Relaxed crystal structures

LaY2B6 (P6/mmm), relaxed in r2SCAN:
{"group": "P6/mmm", "cell": {"a": 3.303, "c": 12.134}, "sites": [["La", "1a", 0, 0, 0], ["Y", "2e", 0, 0, 0.339], ["B", "4h", "1/3", "2/3", 0.1833], ["B", "2d", "1/3", "2/3", 0.5]]}

RuRh2B3 (P63/mmc), relaxed in r2SCAN:
{"group": "P6_3/mmc", "cell": {"a": 3.306, "c": 12.851}, "sites": [["Ru", "2c", "1/3", "2/3", 0.25], ["Rh", "4f", "1/3", "2/3", 0.5813], ["B", "4e", 0, 0, 0.1727], ["B", "2a", 0, 0, 0]]}
